Relaxed structures: NiAl(110) on V-ended V2AlC(0001) (211 MAX structure)

The metal film is strained to fit the substrate, and the learned potential PET-MAD placed it. DFT then relaxed the substrate's upper half and the film's two nearest planes, with the rest of the film rigid.

The substrate's slab alone (20 Al, 20 C and 40 V atoms), relaxed in r2SCAN+rVV10:
80
Lattice="0 4.9883 0 -14.3999 0 0 0 0 30.261" pbc="T T F"
Al -11.519 1.662 5.5
Al -8.639 1.662 5.5
Al -5.759 1.662 5.5
Al -2.879 1.662 5.5
Al 0.001 1.662 5.5
Al -12.959 4.156 5.5
Al -10.079 4.156 5.5
Al -7.199 4.156 5.5
Al -4.319 4.156 5.5
Al -1.439 4.156 5.5
V -12.96 0.832 7.651
V -10.08 0.832 7.651
V -7.2 0.832 7.651
V -4.32 0.832 7.651
V -1.44 0.832 7.651
V -11.52 3.326 7.651
V -8.64 3.326 7.651
V -5.76 3.326 7.651
V -2.88 3.326 7.651
V 0 3.326 7.651
C -11.52 0 8.779
C -8.64 0 8.779
C -5.76 0 8.779
C -2.88 0 8.779
C 0 0 8.779
C -12.96 2.494 8.779
C -10.08 2.494 8.779
C -7.2 2.494 8.779
C -4.32 2.494 8.779
C -1.44 2.494 8.779
V -11.52 1.663 9.905
V -8.64 1.663 9.905
V -5.76 1.663 9.905
V -2.88 1.663 9.905
V 0 1.663 9.905
V -12.96 4.157 9.905
V -10.08 4.157 9.905
V -7.2 4.157 9.905
V -4.32 4.157 9.905
V -1.44 4.157 9.905
Al -12.96 0.831 12.056
Al -10.08 0.831 12.056
Al -7.2 0.831 12.056
Al -4.32 0.831 12.056
Al -1.44 0.831 12.056
Al -11.52 3.325 12.056
Al -8.64 3.325 12.056
Al -5.76 3.325 12.056
Al -2.88 3.325 12.056
Al 0 3.325 12.056
V -11.522 1.661 14.214
V -8.642 1.661 14.214
V -5.762 1.661 14.214
V -2.882 1.661 14.214
V -0.002 1.661 14.214
V -12.962 4.155 14.214
V -10.082 4.155 14.214
V -7.202 4.155 14.214
V -4.322 4.155 14.214
V -1.442 4.155 14.214
C -12.962 2.492 15.363
C -10.082 2.492 15.363
C -7.202 2.492 15.363
C -4.322 2.492 15.363
C -1.442 2.492 15.363
C -11.522 4.986 15.363
C -8.642 4.986 15.363
C -5.762 4.986 15.363
C -2.882 4.986 15.363
C -0.002 4.986 15.363
V -12.962 0.829 16.409
V -10.082 0.829 16.409
V -7.202 0.829 16.409
V -4.322 0.829 16.409
V -1.442 0.829 16.409
V -11.522 3.323 16.409
V -8.642 3.323 16.409
V -5.762 3.323 16.409
V -2.882 3.323 16.409
V -0.002 3.323 16.409

The strained film alone (24 Al and 24 Ni atoms), relaxed in r2SCAN+rVV10:
48
Lattice="0 4.9883 0 -14.3999 0 0 0 0 30.261" pbc="T T F"
Al -7.24 1.576 18.653
Al -0.04 1.576 18.653
Al -12.04 3.238 18.653
Al -4.84 3.238 18.653
Al -9.64 4.901 18.653
Al -2.44 4.901 18.653
Ni -12.04 0.744 18.819
Ni -4.84 0.744 18.819
Ni -9.64 2.407 18.819
Ni -2.44 2.407 18.819
Ni -7.24 4.069 18.819
Ni -0.04 4.069 18.819
Ni -8.44 0.744 20.728
Ni -1.24 0.744 20.728
Al -10.84 1.575 20.699
Al -3.64 1.575 20.699
Ni -13.24 2.407 20.728
Ni -6.04 2.407 20.728
Al -8.44 3.238 20.699
Al -1.24 3.238 20.699
Ni -10.84 4.07 20.728
Ni -3.64 4.07 20.728
Al -13.24 4.901 20.699
Al -6.04 4.901 20.699
Ni -12.039 0.744 22.689
Ni -4.839 0.744 22.689
Al -7.239 1.576 22.689
Al -0.039 1.576 22.689
Ni -9.639 2.407 22.689
Ni -2.439 2.407 22.689
Al -12.039 3.238 22.689
Al -4.839 3.238 22.689
Ni -7.239 4.07 22.689
Ni -0.039 4.07 22.689
Al -9.639 4.901 22.689
Al -2.439 4.901 22.689
Ni -8.439 0.744 24.709
Ni -1.239 0.744 24.709
Al -10.839 1.576 24.709
Al -3.639 1.576 24.709
Ni -13.239 2.407 24.709
Ni -6.039 2.407 24.709
Al -8.439 3.238 24.709
Al -1.239 3.238 24.709
Ni -10.839 4.07 24.709
Ni -3.639 4.07 24.709
Al -13.239 4.901 24.709
Al -6.039 4.901 24.709
